Relaxed structures from a DFT study of CH2CO adsorbed on W(110)

They can include metastable forms and reference structures, such as a clean host or a free molecule. Learned potentials proposed many of the starting structures, and made any amorphous part.

A slab (C2H2OW64), relaxed in rev-vdW-DF2 with the first 32 atoms held:
69
Lattice="10.9878 0 0 -3.6626 10.3594 0 0 0 22.5" pbc="T T F"
W 0 0 6
W 2.747 0 6
W 5.494 0 6
W 8.241 0 6
W -0.916 2.59 6
W 1.831 2.59 6
W 4.578 2.59 6
W 7.325 2.59 6
W -1.831 5.18 6
W 0.916 5.18 6
W 3.663 5.18 6
W 6.41 5.18 6
W -2.747 7.769 6
W 0 7.769 6
W 2.747 7.769 6
W 5.494 7.769 6
W 0.916 1.295 8.243
W 3.663 1.295 8.243
W 6.41 1.295 8.243
W 9.156 1.295 8.243
W 0 3.885 8.243
W 2.747 3.885 8.243
W 5.494 3.885 8.243
W 8.241 3.885 8.243
W -0.916 6.475 8.243
W 1.831 6.475 8.243
W 4.578 6.475 8.243
W 7.325 6.475 8.243
W -1.831 9.064 8.243
W 0.916 9.064 8.243
W 3.663 9.064 8.243
W 6.41 9.064 8.243
W 4.546 2.558 10.436
W -0.004 0.01 10.487
W 1.82 2.591 10.488
W 7.312 2.594 10.497
W 10.051 2.608 10.503
W -1.832 5.19 10.495
W 0.92 5.181 10.489
W 3.674 5.169 10.506
W 6.422 5.176 10.509
W -2.727 7.787 10.463
W 0.014 7.768 10.489
W 2.764 7.754 10.494
W 5.506 7.76 10.503
W 1.835 10.348 10.485
W -0.921 10.354 10.49
W 4.578 10.358 10.48
W 3.654 1.291 12.635
W 6.406 1.274 12.637
W -0.907 6.485 12.649
W -1.823 9.068 12.643
W 6.419 9.123 12.639
W 0.918 1.302 12.659
W 9.136 1.314 12.657
W 5.447 3.786 12.667
W -0.011 3.898 12.664
W 2.729 3.877 12.66
W 1.866 6.469 12.659
W 4.602 6.498 12.737
W 7.384 6.537 12.676
W 3.697 9.044 12.654
W 0.929 9.057 12.654
W 8.257 3.902 12.801
C 6.511 4.68 14.242
O 6.152 6.064 14.285
C 7.602 4.237 15.032
H 7.569 3.221 15.429
H 8.142 4.967 15.645

A slab (C2H2OW64), relaxed in rev-vdW-DF2 with the first 32 atoms held:
69
Lattice="10.9878 0 0 -3.6626 10.3594 0 0 0 22.5" pbc="T T F"
W 0 0 6
W 2.747 0 6
W 5.494 0 6
W 8.241 0 6
W -0.916 2.59 6
W 1.831 2.59 6
W 4.578 2.59 6
W 7.325 2.59 6
W -1.831 5.18 6
W 0.916 5.18 6
W 3.663 5.18 6
W 6.41 5.18 6
W -2.747 7.769 6
W 0 7.769 6
W 2.747 7.769 6
W 5.494 7.769 6
W 0.916 1.295 8.243
W 3.663 1.295 8.243
W 6.41 1.295 8.243
W 9.156 1.295 8.243
W 0 3.885 8.243
W 2.747 3.885 8.243
W 5.494 3.885 8.243
W 8.241 3.885 8.243
W -0.916 6.475 8.243
W 1.831 6.475 8.243
W 4.578 6.475 8.243
W 7.325 6.475 8.243
W -1.831 9.064 8.243
W 0.916 9.064 8.243
W 3.663 9.064 8.243
W 6.41 9.064 8.243
W 6.429 5.209 10.448
W -0.001 0.002 10.491
W 5.484 0.004 10.5
W 8.238 0.002 10.483
W 1.845 2.585 10.509
W 4.572 2.587 10.519
W 7.316 2.599 10.495
W 10.071 2.59 10.479
W -1.83 5.181 10.485
W 0.92 5.179 10.481
W 3.671 5.174 10.499
W -2.742 7.778 10.493
W 0.003 7.768 10.489
W 2.747 7.765 10.481
W 5.495 7.771 10.486
W -0.919 10.353 10.483
W 0.889 1.268 12.631
W -0.007 3.868 12.647
W 8.224 3.877 12.648
W -0.914 6.468 12.649
W 7.319 6.464 12.639
W -1.827 9.069 12.65
W 0.91 9.059 12.649
W 6.474 1.214 12.687
W 9.136 1.289 12.658
W 2.656 3.934 12.73
W 5.515 3.912 12.71
W 1.836 6.466 12.658
W 4.577 6.464 12.656
W 3.661 9.035 12.653
W 6.408 9.053 12.654
W 3.702 1.306 12.772
C 4.647 2.737 14.264
O 3.253 2.794 14.395
C 5.145 1.463 14.707
H 6.253 1.394 14.866
H 4.609 0.864 15.451

A slab (C2H2OW64), relaxed in rev-vdW-DF2 with the first 32 atoms held:
69
Lattice="10.9878 0 0 -3.6626 10.3594 0 0 0 22.5" pbc="T T F"
W 0 0 6
W 2.747 0 6
W 5.494 0 6
W 8.241 0 6
W -0.916 2.59 6
W 1.831 2.59 6
W 4.578 2.59 6
W 7.325 2.59 6
W -1.831 5.18 6
W 0.916 5.18 6
W 3.663 5.18 6
W 6.41 5.18 6
W -2.747 7.769 6
W 0 7.769 6
W 2.747 7.769 6
W 5.494 7.769 6
W 0.916 1.295 8.243
W 3.663 1.295 8.243
W 6.41 1.295 8.243
W 9.156 1.295 8.243
W 0 3.885 8.243
W 2.747 3.885 8.243
W 5.494 3.885 8.243
W 8.241 3.885 8.243
W -0.916 6.475 8.243
W 1.831 6.475 8.243
W 4.578 6.475 8.243
W 7.325 6.475 8.243
W -1.831 9.064 8.243
W 0.916 9.064 8.243
W 3.663 9.064 8.243
W 6.41 9.064 8.243
W 3.647 5.145 10.448
W 0.013 0.02 10.46
W 8.252 0.001 10.493
W -0.918 2.595 10.489
W 1.83 2.583 10.492
W 4.583 2.582 10.486
W 7.324 2.593 10.485
W 0.909 5.18 10.488
W 6.398 5.187 10.5
W 9.142 5.186 10.497
W 0 7.769 10.48
W 2.755 7.765 10.498
W 5.48 7.783 10.501
W 8.232 7.776 10.499
W 1.853 10.346 10.5
W -0.906 10.356 10.487
W 0.909 1.284 12.639
W 9.166 1.294 12.641
W 2.757 3.881 12.637
W 1.819 6.462 12.642
W -1.798 9.072 12.65
W 3.668 1.297 12.655
W 6.42 1.296 12.654
W -0.002 3.885 12.652
W 5.496 3.886 12.655
W 8.234 3.896 12.663
W 4.528 6.426 12.662
W -0.919 6.488 12.66
W 7.381 6.482 12.724
W 0.919 9.053 12.653
W 6.456 9.063 12.675
W 3.624 9.102 12.845
C 4.947 7.809 14.244
C 6.375 7.848 14.573
H 6.808 6.81 14.76
O 4.078 8.7 14.774
H 6.716 8.483 15.407

A slab (C2H2OW64), relaxed in rev-vdW-DF2 with the first 32 atoms held:
69
Lattice="10.9878 0 0 -3.6626 10.3594 0 0 0 22.5" pbc="T T F"
W 0 0 6
W 2.747 0 6
W 5.494 0 6
W 8.241 0 6
W -0.916 2.59 6
W 1.831 2.59 6
W 4.578 2.59 6
W 7.325 2.59 6
W -1.831 5.18 6
W 0.916 5.18 6
W 3.663 5.18 6
W 6.41 5.18 6
W -2.747 7.769 6
W 0 7.769 6
W 2.747 7.769 6
W 5.494 7.769 6
W 0.916 1.295 8.243
W 3.663 1.295 8.243
W 6.41 1.295 8.243
W 9.156 1.295 8.243
W 0 3.885 8.243
W 2.747 3.885 8.243
W 5.494 3.885 8.243
W 8.241 3.885 8.243
W -0.916 6.475 8.243
W 1.831 6.475 8.243
W 4.578 6.475 8.243
W 7.325 6.475 8.243
W -1.831 9.064 8.243
W 0.916 9.064 8.243
W 3.663 9.064 8.243
W 6.41 9.064 8.243
W 8.243 0.005 10.488
W 1.828 2.57 10.468
W 4.56 2.599 10.492
W 7.321 2.592 10.483
W 10.068 2.59 10.49
W -1.831 5.18 10.48
W 0.931 5.162 10.508
W 3.647 5.176 10.514
W 6.4 5.191 10.495
W -2.741 7.769 10.485
W 0.003 7.765 10.483
W 2.76 7.766 10.497
W 5.508 7.774 10.474
W -0.913 10.357 10.483
W 1.832 10.357 10.479
W 7.324 10.357 10.491
W 0.919 1.291 12.641
W 3.656 1.299 12.646
W -0.022 3.876 12.637
W 5.526 3.868 12.641
W 3.667 9.088 12.636
W 6.418 9.063 12.64
W 6.408 1.29 12.652
W 9.161 1.295 12.656
W 8.237 3.883 12.652
W -0.914 6.469 12.656
W 1.809 6.53 12.715
W 4.618 6.48 12.745
W 7.329 6.475 12.655
W -1.816 9.063 12.65
W 0.925 9.065 12.651
W 2.747 3.841 12.81
C 2.934 5.826 14.399
O 2.791 4.485 14.673
C 4.019 6.498 15.018
H 3.897 7.554 15.265
H 4.658 5.933 15.709

A slab (C2H2OW64), relaxed in rev-vdW-DF2 with the first 32 atoms held:
69
Lattice="10.9878 0 0 -3.6626 10.3594 0 0 0 22.5" pbc="T T F"
W 0 0 6
W 2.747 0 6
W 5.494 0 6
W 8.241 0 6
W -0.916 2.59 6
W 1.831 2.59 6
W 4.578 2.59 6
W 7.325 2.59 6
W -1.831 5.18 6
W 0.916 5.18 6
W 3.663 5.18 6
W 6.41 5.18 6
W -2.747 7.769 6
W 0 7.769 6
W 2.747 7.769 6
W 5.494 7.769 6
W 0.916 1.295 8.243
W 3.663 1.295 8.243
W 6.41 1.295 8.243
W 9.156 1.295 8.243
W 0 3.885 8.243
W 2.747 3.885 8.243
W 5.494 3.885 8.243
W 8.241 3.885 8.243
W -0.916 6.475 8.243
W 1.831 6.475 8.243
W 4.578 6.475 8.243
W 7.325 6.475 8.243
W -1.831 9.064 8.243
W 0.916 9.064 8.243
W 3.663 9.064 8.243
W 6.41 9.064 8.243
W 0.002 0.002 10.486
W 5.487 0.01 10.49
W 8.244 0.003 10.493
W 1.837 2.593 10.493
W 4.571 2.592 10.493
W 7.321 2.587 10.494
W 10.07 2.584 10.486
W 0.905 5.185 10.501
W 3.655 5.182 10.495
W 6.405 5.177 10.48
W 9.143 5.175 10.473
W -2.746 7.771 10.483
W 0.016 7.769 10.519
W 2.754 7.789 10.473
W 5.499 7.766 10.474
W -0.907 10.355 10.495
W 8.246 3.9 12.642
W 3.694 9.072 12.617
W 0.922 1.296 12.653
W 3.659 1.277 12.667
W 6.402 1.284 12.654
W 9.152 1.31 12.656
W 0.002 3.863 12.657
W 2.778 3.879 12.681
W 5.49 3.881 12.657
W -1.002 6.51 12.696
W 1.912 6.452 12.718
W 4.611 6.478 12.654
W 7.305 6.479 12.659
W -1.853 9.071 12.668
W 0.867 9.051 12.739
W 6.418 9.069 12.652
C 0.403 6.479 14.285
O 1.21 7.63 14.385
C 1.118 5.271 14.671
H 0.443 4.396 14.841
H 1.908 5.286 15.432
